Relaxed structures: Pm-3m KMgF3(100) on Pna21 ZnCl2(010)

5 cells of KMgF3(100) on 2 of ZnCl2(010), with [012] along [101]; the film is strained by +1.9% and −3.0% in the plane and +0.5% along its normal. The learned potential PET-MAD placed the film on the substrate, for up to three pairs of terminations. DFT then relaxed up to 6 Å on each side of the interface, with the rest of the substrate held and the rest of the film rigid, and the same atoms of each slab alone.

The interface (40 Cl, 75 F, 25 K, 25 Mg and 20 Zn atoms), relaxed in r2SCAN+rVV10:
185
Lattice="6.0558 6.3673 0 -6.0558 6.3673 0 0 0 51.2" pbc="T T F"
Cl 0.786 3.21 6.62
Cl 0.786 9.578 6.62
Cl -2.35 5.823 7.143
Cl 3.706 5.823 7.143
Zn -3.478 3.917 7.46
Zn 2.578 3.917 7.46
Cl -2.231 2.721 8.928
Cl -2.231 9.088 8.928
Cl -5.292 6.768 9.003
Cl 0.764 6.768 9.003
Zn -3.014 6.984 8.997
Zn 3.042 6.984 8.997
Cl 0.75 3.685 10.946
Zn 0.004 5.832 10.923
Cl -2.27 5.943 10.888
Cl 3.786 5.943 10.888
Cl 0.75 10.053 10.946
Zn 0.004 12.199 10.923
Zn -0.012 2.644 12.819
Cl -2.284 2.719 12.806
Cl -5.302 6.878 12.799
Cl 0.754 6.878 12.799
Zn -0.012 9.012 12.819
Cl -2.285 9.087 12.806
Cl 0.743 3.648 14.712
Zn -3.039 3.723 14.698
Zn 3.016 3.723 14.698
Cl -2.274 5.857 14.719
Cl 3.781 5.857 14.719
Cl 0.743 10.015 14.712
Cl -2.274 2.673 16.564
Cl -5.312 6.832 16.572
Cl 0.743 6.832 16.572
Zn -3.039 6.907 16.585
Zn 3.016 6.907 16.585
Cl -2.274 9.041 16.564
Cl 0.754 3.694 18.484
Zn -0.012 5.828 18.464
Cl -2.285 5.903 18.477
Cl 3.771 5.903 18.477
Cl 0.754 10.061 18.484
Zn -0.012 12.195 18.464
Cl -2.277 2.795 20.329
Cl -5.313 6.889 20.331
Cl 0.733 6.863 20.345
Zn -0.005 2.658 20.365
Zn -0.002 9.005 20.356
Cl -2.283 9.083 20.36
Zn -3.057 3.839 22.185
Zn 3.004 3.773 22.206
Cl 0.739 10.067 22.207
Cl 0.752 3.676 22.259
Cl 3.853 5.846 22.307
Cl -2.355 5.953 22.514
Cl -2.148 2.815 24.006
Zn 3.072 7.08 24.033
Cl -2.287 8.945 24.046
Cl -5.651 6.657 24.165
Zn -3.492 6.965 24.243
Cl 0.881 7.004 24.16
F 3.398 6.682 25.995
F -2.829 6.551 26.061
F 2.081 2.772 26.627
Mg 5.247 6.104 26.624
Mg 1.411 7.277 26.609
F -1.486 4.193 26.708
Mg -3.335 4.64 26.72
Mg -2.1 8.778 26.66
F 2.117 9.15 26.706
F -1.522 10.62 26.706
F -0.364 1.644 26.817
Mg 0.301 3.501 26.773
F 0.988 5.351 26.798
F -0.405 7.931 26.808
F -5.1 5.361 26.85
K -0.88 6.049 28.646
F 5.034 6.115 28.631
F 1.619 7.273 28.617
F -2.205 8.576 28.633
K 0.297 9.86 28.635
K -2.117 2.251 28.677
F 0.32 3.501 28.723
F -3.257 4.821 28.669
K 2.725 4.766 28.676
K -4.566 7.322 28.651
F -5.154 5.419 30.609
Mg 5.138 6.058 30.64
Mg 1.52 7.326 30.637
F -0.301 7.964 30.596
Mg -2.125 8.597 30.646
F 2.109 9.244 30.634
F -1.507 10.505 30.631
F -0.299 1.592 30.666
F 2.123 2.877 30.681
Mg 0.304 3.508 30.679
F -1.517 4.139 30.679
Mg -3.329 4.788 30.658
F 0.902 5.426 30.663
F -2.725 6.694 30.664
F 3.328 6.692 30.691
K -2.121 2.236 32.645
F 0.302 3.509 32.645
F -3.332 4.783 32.645
K 2.724 4.783 32.645
K -0.909 6.056 32.645
F 5.146 6.056 32.645
K -4.543 7.329 32.645
F 1.513 7.329 32.645
F -2.121 8.603 32.645
K 0.302 9.876 32.645
F -0.304 1.599 34.631
F 2.119 2.872 34.631
Mg 0.302 3.509 34.631
F -1.515 4.146 34.631
Mg -3.332 4.783 34.631
F -5.148 5.419 34.631
F 0.907 5.419 34.631
Mg 5.146 6.056 34.631
F -2.726 6.693 34.631
F 3.33 6.693 34.631
Mg 1.513 7.329 34.631
F -0.304 7.966 34.631
Mg -2.121 8.603 34.631
F 2.119 9.24 34.631
F -1.515 10.513 34.631
K -2.121 2.236 36.617
F 0.302 3.509 36.617
F -3.332 4.783 36.617
K 2.724 4.783 36.617
K -0.909 6.056 36.617
F 5.146 6.056 36.617
K -4.543 7.329 36.617
F 1.513 7.329 36.617
F -2.121 8.603 36.617
K 0.302 9.876 36.617
F -0.304 1.599 38.603
F 2.119 2.872 38.603
Mg 0.302 3.509 38.603
F -1.515 4.146 38.603
Mg -3.332 4.783 38.603
F -5.148 5.419 38.603
F 0.907 5.419 38.603
Mg 5.146 6.056 38.603
F -2.726 6.693 38.603
F 3.33 6.693 38.603
Mg 1.513 7.329 38.603
F -0.304 7.966 38.603
Mg -2.121 8.603 38.603
F 2.119 9.24 38.603
F -1.515 10.513 38.603
K -2.124 2.233 40.585
F 0.299 3.509 40.595
F -3.334 4.783 40.595
K 2.72 4.78 40.585
K -0.913 6.054 40.585
F 5.144 6.056 40.595
K -4.546 7.327 40.585
F 1.51 7.33 40.595
F -2.123 8.603 40.595
K 0.298 9.874 40.585
F -0.305 1.6 42.579
F 2.115 2.873 42.579
Mg 0.299 3.51 42.594
F -1.518 4.147 42.579
Mg -3.335 4.784 42.594
F -5.152 5.42 42.579
F 0.906 5.421 42.579
Mg 5.143 6.057 42.594
F -2.728 6.694 42.579
F 3.326 6.694 42.579
Mg 1.51 7.331 42.594
F -0.307 7.967 42.579
Mg -2.124 8.604 42.594
F 2.117 9.241 42.579
F -1.517 10.514 42.579
K -2.123 2.237 44.512
K 2.722 4.784 44.512
K -0.912 6.057 44.512
K -4.545 7.331 44.512
K 0.299 9.878 44.512
F 0.298 3.511 44.58
F -3.335 4.784 44.58
F 5.143 6.058 44.58
F 1.509 7.331 44.58
F -2.124 8.605 44.58

The strained slab of Pm-3m KMgF3(100) alone (75 F, 25 K and 25 Mg atoms), relaxed in r2SCAN+rVV10:
125
Lattice="6.0558 6.3673 0 -6.0558 6.3673 0 0 0 32" pbc="T T F"
F 2.117 2.878 6.989
F -1.517 4.151 6.988
F -5.152 5.427 6.989
F 3.325 6.701 6.99
F -0.306 7.975 6.984
F -0.307 1.606 7.1
F 0.905 5.426 7.1
F -2.729 6.701 7.101
F 2.112 9.249 7.103
F -1.52 10.523 7.102
Mg 0.3 3.517 7.162
Mg -3.334 4.791 7.163
Mg 5.143 6.068 7.163
Mg 1.51 7.338 7.163
Mg -2.122 8.612 7.162
K -2.121 2.241 9.053
F 0.299 3.515 9.107
F -3.334 4.79 9.107
K 2.721 4.79 9.053
K -0.911 6.062 9.055
F 5.143 6.064 9.108
K -4.542 7.338 9.054
F 1.509 7.333 9.108
F -2.121 8.608 9.106
K 0.299 9.89 9.051
F -0.307 1.606 11.088
F 2.117 2.877 11.085
Mg 0.301 3.515 11.095
F -1.516 4.151 11.085
Mg -3.333 4.789 11.096
F -5.15 5.425 11.085
F 0.905 5.424 11.09
Mg 5.146 6.063 11.096
F -2.728 6.698 11.09
F 3.328 6.697 11.086
Mg 1.512 7.334 11.097
F -0.305 7.969 11.086
Mg -2.12 8.609 11.095
F 2.115 9.244 11.09
F -1.516 10.519 11.089
K -2.121 2.24 13.082
F 0.301 3.514 13.082
F -3.333 4.787 13.082
K 2.723 4.787 13.082
K -0.91 6.06 13.082
F 5.146 6.06 13.082
K -4.544 7.334 13.082
F 1.512 7.334 13.082
F -2.121 8.607 13.082
K 0.301 9.881 13.082
F -0.305 1.603 15.068
F 2.118 2.877 15.068
Mg 0.301 3.514 15.068
F -1.516 4.15 15.068
Mg -3.333 4.787 15.068
F -5.149 5.424 15.068
F 0.906 5.424 15.068
Mg 5.146 6.06 15.068
F -2.727 6.697 15.068
F 3.329 6.697 15.068
Mg 1.512 7.334 15.068
F -0.305 7.971 15.068
Mg -2.121 8.607 15.068
F 2.118 9.244 15.068
F -1.516 10.518 15.068
K -2.121 2.24 17.053
F 0.301 3.514 17.053
F -3.333 4.787 17.053
K 2.723 4.787 17.053
K -0.91 6.06 17.053
F 5.146 6.06 17.053
K -4.544 7.334 17.053
F 1.512 7.334 17.053
F -2.121 8.607 17.053
K 0.301 9.881 17.053
F -0.305 1.603 19.039
F 2.118 2.877 19.039
Mg 0.301 3.514 19.039
F -1.516 4.15 19.039
Mg -3.333 4.787 19.039
F -5.149 5.424 19.039
F 0.906 5.424 19.039
Mg 5.146 6.06 19.039
F -2.727 6.697 19.039
F 3.329 6.697 19.039
Mg 1.512 7.334 19.039
F -0.305 7.971 19.039
Mg -2.121 8.607 19.039
F 2.118 9.244 19.039
F -1.516 10.518 19.039
K -2.125 2.238 21.021
F 0.298 3.514 21.031
F -3.335 4.787 21.031
K 2.72 4.785 21.021
K -0.914 6.058 21.021
F 5.143 6.061 21.031
K -4.547 7.332 21.021
F 1.51 7.334 21.031
F -2.124 8.608 21.031
K 0.297 9.878 21.021
F -0.306 1.605 23.015
F 2.114 2.878 23.015
Mg 0.298 3.515 23.031
F -1.519 4.151 23.015
Mg -3.336 4.788 23.031
F -5.153 5.425 23.015
F 0.905 5.425 23.015
Mg 5.142 6.062 23.031
F -2.729 6.699 23.015
F 3.325 6.698 23.015
Mg 1.509 7.335 23.031
F -0.308 7.972 23.015
Mg -2.125 8.609 23.031
F 2.116 9.246 23.015
F -1.517 10.519 23.015
K -2.124 2.242 24.948
K 2.721 4.788 24.948
K -0.913 6.062 24.948
K -4.546 7.335 24.948
K 0.298 9.882 24.948
F 0.297 3.515 25.016
F -3.336 4.789 25.016
F 5.142 6.062 25.016
F 1.508 7.336 25.016
F -2.125 8.609 25.016

The interface (40 Cl, 75 F, 25 K, 25 Mg and 20 Zn atoms), relaxed in r2SCAN+rVV10:
185
Lattice="6.0558 6.3673 0 -6.0558 6.3673 0 0 0 51.2" pbc="T T F"
Cl -2.131 2.832 6.764
Cl -2.131 9.199 6.764
Cl -5.19 6.831 7.003
Cl 0.866 6.831 7.003
Zn -3.108 7.508 7.531
Zn 2.947 7.508 7.531
Zn 0.008 5.844 8.866
Cl -2.261 5.902 8.87
Cl 3.794 5.902 8.87
Zn 0.008 12.212 8.866
Cl 0.779 3.71 8.962
Cl 0.779 10.078 8.962
Cl -2.277 2.723 10.813
Zn 0.001 2.659 10.817
Cl -5.291 6.892 10.754
Cl 0.765 6.892 10.754
Zn 0.001 9.026 10.817
Cl -2.277 9.091 10.813
Cl 0.743 3.648 12.721
Zn -3.039 3.723 12.708
Zn 3.016 3.723 12.708
Cl -2.274 5.857 12.728
Cl 3.781 5.857 12.728
Cl 0.743 10.015 12.721
Cl -2.274 2.673 14.574
Cl -5.312 6.832 14.581
Cl 0.743 6.832 14.581
Zn -3.039 6.907 14.594
Zn 3.016 6.907 14.594
Cl -2.274 9.041 14.574
Cl 0.754 3.694 16.494
Zn -0.012 5.828 16.473
Cl -2.285 5.903 16.487
Cl 3.771 5.903 16.487
Cl 0.754 10.061 16.494
Zn -0.012 12.195 16.473
Cl -2.284 2.719 18.346
Cl -5.302 6.878 18.339
Cl 0.754 6.878 18.339
Cl -2.285 9.087 18.346
Zn -0.012 2.644 18.36
Zn -0.012 9.012 18.36
Zn 3.012 3.736 20.232
Cl -2.327 5.836 20.21
Cl 0.74 3.628 20.265
Zn -3.037 3.675 20.264
Cl 3.781 5.864 20.278
Cl 0.745 10.008 20.26
Zn -3.092 6.916 22.032
Cl -2.241 2.656 22.135
Cl 0.759 6.866 22.138
Cl -2.281 9.012 22.075
Zn 3.021 6.906 22.151
Cl -5.33 6.872 22.395
Cl 3.885 5.726 23.94
Cl -2.361 5.848 23.906
Zn -0.067 5.853 23.999
Cl 0.686 9.64 24.023
Zn 0.154 11.739 23.997
Cl 0.864 3.851 24.057
F -5.781 6.219 25.846
F 0.193 6.536 25.821
Mg -0.383 8.391 26.447
F -1.024 3.869 26.535
Mg 0.873 4.163 26.493
Mg 4.368 5.736 26.538
F -2.185 7.629 26.513
Mg -2.799 3.138 26.637
F -3.473 5.002 26.622
Mg -3.967 6.884 26.563
F 3.932 7.642 26.582
F -1.027 10.241 26.591
F 1.388 2.313 26.686
F 2.558 5.071 26.672
F 1.472 8.82 26.736
F 0.763 4.425 28.49
K -1.595 5.682 28.481
F 4.573 5.76 28.498
F -4.106 6.842 28.52
K 2.035 6.949 28.497
F -0.406 8.149 28.474
K -2.793 9.48 28.486
K 0.828 10.717 28.547
K -0.397 1.885 28.578
F -2.755 3.147 28.588
F 1.438 2.486 30.493
Mg -2.808 3.124 30.54
F -0.985 3.755 30.55
Mg 0.824 4.402 30.5
F -3.413 5.031 30.54
F 2.646 5.03 30.462
Mg 4.461 5.673 30.508
F 0.219 6.305 30.515
Mg -4.026 6.931 30.517
F -2.211 7.572 30.484
F 3.841 7.571 30.533
Mg -0.393 8.204 30.494
F 1.42 8.853 30.505
F -1 10.119 30.489
F -5.841 6.307 30.559
K -0.388 1.845 32.502
F -2.811 3.118 32.502
F 0.823 4.392 32.502
K -1.6 5.665 32.502
F 4.456 5.665 32.502
F -4.022 6.939 32.502
K 2.034 6.939 32.502
F -0.388 8.212 32.502
K -2.811 9.486 32.502
K 0.823 10.759 32.502
F 1.428 2.482 34.488
Mg -2.811 3.118 34.488
F -0.994 3.755 34.488
Mg 0.823 4.392 34.488
F -3.416 5.029 34.488
F 2.64 5.029 34.488
Mg 4.456 5.665 34.488
F -5.839 6.302 34.488
F 0.217 6.302 34.488
Mg -4.022 6.939 34.488
F -2.205 7.576 34.488
F 3.851 7.575 34.488
Mg -0.388 8.212 34.488
F 1.428 8.849 34.488
F -0.994 10.123 34.488
K -0.388 1.845 36.474
F -2.811 3.118 36.474
F 0.823 4.392 36.474
K -1.6 5.665 36.474
F 4.456 5.665 36.474
F -4.022 6.939 36.474
K 2.034 6.939 36.474
F -0.388 8.212 36.474
K -2.811 9.486 36.474
K 0.823 10.759 36.474
F 1.428 2.482 38.459
Mg -2.811 3.118 38.459
F -0.994 3.755 38.459
Mg 0.823 4.392 38.459
F -3.416 5.029 38.459
F 2.64 5.029 38.459
Mg 4.456 5.665 38.459
F -5.839 6.302 38.459
F 0.217 6.302 38.459
Mg -4.022 6.939 38.459
F -2.205 7.576 38.459
F 3.851 7.575 38.459
Mg -0.388 8.212 38.459
F 1.428 8.849 38.459
F -0.994 10.123 38.459
K -0.385 1.843 40.442
K -1.596 5.663 40.442
K 2.038 6.936 40.442
K -2.807 9.483 40.442
K 0.826 10.757 40.442
F -2.808 3.119 40.452
F 0.825 4.392 40.452
F 4.459 5.665 40.452
F -4.019 6.939 40.452
F -0.386 8.213 40.452
F 1.43 2.483 42.436
F -0.991 3.756 42.436
F -3.415 5.03 42.436
F 2.643 5.03 42.436
F -5.835 6.303 42.436
F 0.219 6.304 42.436
F -2.202 7.577 42.436
F 3.852 7.577 42.436
F 1.432 8.85 42.436
F -0.992 10.124 42.436
Mg -2.807 3.12 42.451
Mg 0.826 4.393 42.451
Mg 4.46 5.667 42.451
Mg -4.019 6.94 42.451
Mg -0.385 8.214 42.451
K -0.386 1.846 44.368
F -2.807 3.12 44.436
F 0.826 4.394 44.436
K -1.597 5.667 44.368
F 4.46 5.667 44.436
F -4.018 6.941 44.436
K 2.036 6.94 44.368
F -0.385 8.214 44.436
K -2.808 9.487 44.368
K 0.825 10.761 44.368

The interface (40 Cl, 75 F, 25 K, 25 Mg and 20 Zn atoms), relaxed in r2SCAN+rVV10:
185
Lattice="6.0558 6.3673 0 -6.0558 6.3673 0 0 0 51.2" pbc="T T F"
Cl -2.131 2.832 6.587
Cl -2.131 9.199 6.587
Cl -5.19 6.831 6.827
Cl 0.866 6.831 6.827
Zn -3.108 7.508 7.354
Zn 2.947 7.508 7.354
Zn 0.008 5.844 8.689
Cl -2.261 5.902 8.693
Cl 3.794 5.902 8.693
Zn 0.008 12.212 8.689
Cl 0.779 3.71 8.785
Cl 0.779 10.078 8.785
Cl -2.277 2.723 10.636
Zn 0.001 2.659 10.64
Cl -5.291 6.892 10.577
Cl 0.765 6.892 10.577
Zn 0.001 9.026 10.64
Cl -2.277 9.091 10.636
Cl 0.743 3.648 12.544
Zn -3.039 3.723 12.531
Zn 3.016 3.723 12.531
Cl 0.743 10.015 12.544
Cl -2.274 5.857 12.551
Cl 3.781 5.857 12.551
Cl -2.274 2.673 14.397
Cl -5.312 6.832 14.404
Cl 0.743 6.832 14.404
Zn -3.039 6.907 14.417
Zn 3.016 6.907 14.417
Cl -2.274 9.041 14.397
Cl 0.754 3.694 16.317
Zn -0.012 5.828 16.296
Cl -2.285 5.903 16.309
Cl 3.771 5.903 16.309
Cl 0.754 10.061 16.317
Zn -0.012 12.195 16.296
Zn -0.012 2.644 18.183
Cl -2.284 2.719 18.169
Cl -5.302 6.878 18.162
Cl 0.754 6.878 18.162
Zn -0.012 9.012 18.183
Cl -2.285 9.087 18.169
Cl 0.768 3.62 20.096
Zn -3.072 3.688 20.07
Zn 3.062 3.678 20.099
Cl -2.352 5.846 20.148
Cl 3.841 5.806 20.056
Cl 0.724 10.042 20.067
Cl 0.817 6.92 21.771
Cl -2.225 2.642 21.901
Zn 3.113 6.855 21.927
Cl -2.237 8.961 21.928
Zn -3.145 6.884 22.032
Cl -5.343 6.849 22.437
Zn -0.082 5.231 22.876
Cl -2.073 5.807 23.748
Cl 3.718 5.793 23.811
Cl 0.91 3.637 23.851
Cl 0.755 9.844 23.949
Zn -0.046 11.851 24.16
F 0.059 12.286 26.036
K -3.529 4.326 26.536
K -1.213 9.327 26.523
K 1.268 1.982 26.569
F -1.197 3.112 26.63
F 2.48 4.399 26.638
K 0.054 5.623 26.62
F -2.387 6.951 26.612
F 1.218 8.106 26.646
K 3.582 7.013 26.657
F 4.307 5.048 28.504
F -4.238 6.284 28.491
F 0.621 10.162 28.469
F -0.567 1.179 28.55
Mg -1.181 3.115 28.574
F 0.642 3.751 28.628
Mg 2.473 4.395 28.573
F -1.796 5.022 28.609
Mg -2.407 6.927 28.559
Mg 1.223 8.208 28.576
F -2.999 8.844 28.614
F 3.046 8.853 28.628
Mg 0.034 12.04 28.628
F 1.853 6.297 28.657
F -0.593 7.577 28.651
K 1.247 1.861 30.577
F -1.179 3.094 30.58
K -3.593 4.381 30.575
F 2.489 4.394 30.579
K 0.024 5.661 30.572
F -2.437 6.917 30.574
K 3.649 6.947 30.586
F 1.228 8.252 30.58
K -1.191 9.465 30.575
F 0.035 12.021 30.579
F -0.579 1.206 32.57
Mg -1.184 3.116 32.57
F 0.632 3.752 32.57
Mg 2.449 4.389 32.57
F -1.79 5.026 32.57
F 4.266 5.026 32.57
F -4.212 6.299 32.57
F 1.844 6.299 32.57
Mg -2.395 6.936 32.57
F -0.579 7.573 32.57
Mg 1.238 8.21 32.57
F -3.001 8.846 32.57
F 3.055 8.846 32.57
F 0.632 10.12 32.57
Mg 0.027 12.03 32.57
K 1.238 1.842 34.556
F -1.184 3.116 34.556
K -3.607 4.389 34.556
F 2.449 4.389 34.556
K 0.027 5.663 34.556
F -2.395 6.936 34.556
K 3.66 6.936 34.556
F 1.238 8.21 34.556
K -1.184 9.483 34.556
F 0.027 12.03 34.556
F -0.579 1.206 36.542
Mg -1.184 3.116 36.542
F 0.632 3.752 36.542
Mg 2.449 4.389 36.542
F -1.79 5.026 36.542
F 4.266 5.026 36.542
F -4.212 6.299 36.542
F 1.844 6.299 36.542
Mg -2.395 6.936 36.542
F -0.579 7.573 36.542
Mg 1.238 8.21 36.542
F -3.001 8.846 36.542
F 3.055 8.846 36.542
F 0.632 10.12 36.542
Mg 0.027 12.03 36.542
K 1.238 1.842 38.528
F -1.184 3.116 38.528
K -3.607 4.389 38.528
F 2.449 4.389 38.528
K 0.027 5.663 38.528
F -2.395 6.936 38.528
K 3.66 6.936 38.528
F 1.238 8.21 38.528
K -1.184 9.483 38.528
F 0.027 12.03 38.528
F -0.577 1.207 40.518
Mg -1.186 3.118 40.514
F 0.633 3.752 40.524
Mg 2.448 4.391 40.514
F -1.788 5.027 40.518
F 4.267 5.025 40.524
F -4.211 6.298 40.524
F 1.845 6.301 40.518
Mg -2.397 6.938 40.514
F -0.578 7.572 40.524
Mg 1.237 8.212 40.514
F -2.999 8.848 40.518
F 3.056 8.845 40.524
F 0.634 10.121 40.518
Mg 0.026 12.032 40.514
K 1.241 1.843 42.548
F -1.182 3.118 42.5
K -3.604 4.39 42.548
F 2.452 4.391 42.5
K 0.03 5.663 42.548
F -2.393 6.938 42.5
K 3.663 6.937 42.548
F 1.24 8.212 42.5
K -1.181 9.484 42.548
F 0.029 12.032 42.5
Mg -1.182 3.117 44.445
Mg 2.451 4.39 44.445
Mg -2.393 6.937 44.445
Mg 1.24 8.211 44.445
Mg 0.029 12.031 44.445
F -0.571 1.207 44.497
F -1.782 5.027 44.497
F 1.851 6.301 44.497
F -2.994 8.848 44.497
F 0.64 10.121 44.497
F 0.634 3.754 44.624
F 4.267 5.027 44.624
F -4.211 6.301 44.624
F -0.577 7.574 44.624
F 3.056 8.848 44.624

The strained slab of Pm-3m KMgF3(100) alone (75 F, 25 K and 25 Mg atoms), relaxed in r2SCAN+rVV10:
125
Lattice="6.0558 6.3673 0 -6.0558 6.3673 0 0 0 32" pbc="T T F"
F -1.191 3.113 6.987
F 2.441 4.383 6.986
F -2.403 6.93 6.986
F 1.23 8.203 6.986
F 0.019 12.025 6.986
K 1.232 1.835 7.053
K -3.611 4.382 7.056
K 0.022 5.656 7.055
K 3.653 6.928 7.056
K -1.192 9.476 7.053
F -0.586 1.2 8.984
Mg -1.191 3.11 8.965
F 0.626 3.745 8.991
Mg 2.442 4.383 8.965
F -1.797 5.02 8.986
F 4.258 5.021 8.989
F -4.22 6.294 8.99
F 1.836 6.293 8.985
Mg -2.403 6.931 8.965
F -0.586 7.566 8.991
Mg 1.231 8.204 8.965
F -3.007 8.841 8.984
F 3.048 8.84 8.989
F 0.625 10.114 8.984
Mg 0.02 12.024 8.964
K 1.232 1.838 10.98
F -1.192 3.109 10.969
K -3.614 4.384 10.98
F 2.442 4.383 10.969
K 0.018 5.656 10.979
F -2.404 6.931 10.969
K 3.655 6.932 10.979
F 1.231 8.204 10.969
K -1.19 9.478 10.98
F 0.019 12.024 10.969
F -0.586 1.2 12.962
Mg -1.192 3.11 12.962
F 0.625 3.747 12.962
Mg 2.442 4.384 12.962
F -1.797 5.02 12.962
F 4.259 5.02 12.962
F -4.22 6.294 12.962
F 1.836 6.294 12.962
Mg -2.403 6.931 12.962
F -0.586 7.567 12.962
Mg 1.231 8.204 12.962
F -3.008 8.841 12.962
F 3.047 8.841 12.962
F 0.625 10.114 12.962
Mg 0.02 12.025 12.962
K 1.231 1.837 14.948
F -1.192 3.11 14.948
K -3.614 4.384 14.948
F 2.442 4.384 14.948
K 0.02 5.657 14.948
F -2.403 6.931 14.948
K 3.653 6.931 14.948
F 1.231 8.204 14.948
K -1.192 9.478 14.948
F 0.02 12.025 14.948
F -0.586 1.2 16.934
Mg -1.192 3.11 16.934
F 0.625 3.747 16.934
Mg 2.442 4.384 16.934
F -1.797 5.02 16.934
F 4.259 5.02 16.934
F -4.22 6.294 16.934
F 1.836 6.294 16.934
Mg -2.403 6.931 16.934
F -0.586 7.567 16.934
Mg 1.231 8.204 16.934
F -3.008 8.841 16.934
F 3.047 8.841 16.934
F 0.625 10.114 16.934
Mg 0.02 12.025 16.934
K 1.231 1.837 18.92
F -1.192 3.11 18.92
K -3.614 4.384 18.92
F 2.442 4.384 18.92
K 0.02 5.657 18.92
F -2.403 6.931 18.92
K 3.653 6.931 18.92
F 1.231 8.204 18.92
K -1.192 9.478 18.92
F 0.02 12.025 18.92
F -0.584 1.202 20.91
Mg -1.193 3.113 20.906
F 0.626 3.746 20.916
Mg 2.44 4.386 20.906
F -1.796 5.022 20.91
F 4.259 5.02 20.916
F -4.219 6.293 20.916
F 1.838 6.296 20.91
Mg -2.404 6.933 20.906
F -0.585 7.567 20.916
Mg 1.229 8.206 20.906
F -3.007 8.842 20.91
F 3.048 8.84 20.916
F 0.627 10.116 20.91
Mg 0.018 12.027 20.906
K 1.234 1.837 22.94
F -1.189 3.113 22.892
K -3.611 4.384 22.94
F 2.444 4.386 22.892
K 0.022 5.658 22.94
F -2.401 6.933 22.892
K 3.656 6.931 22.94
F 1.233 8.206 22.892
K -1.189 9.478 22.94
F 0.022 12.027 22.892
Mg -1.19 3.111 24.837
Mg 2.444 4.385 24.837
Mg -2.401 6.932 24.837
Mg 1.233 8.205 24.837
Mg 0.022 12.026 24.837
F -0.579 1.202 24.889
F -1.79 5.022 24.889
F 1.844 6.295 24.889
F -3.001 8.842 24.889
F 0.633 10.116 24.889
F 0.626 3.748 25.016
F 4.26 5.022 25.016
F -4.218 6.295 25.016
F -0.585 7.569 25.016
F 3.049 8.842 25.016
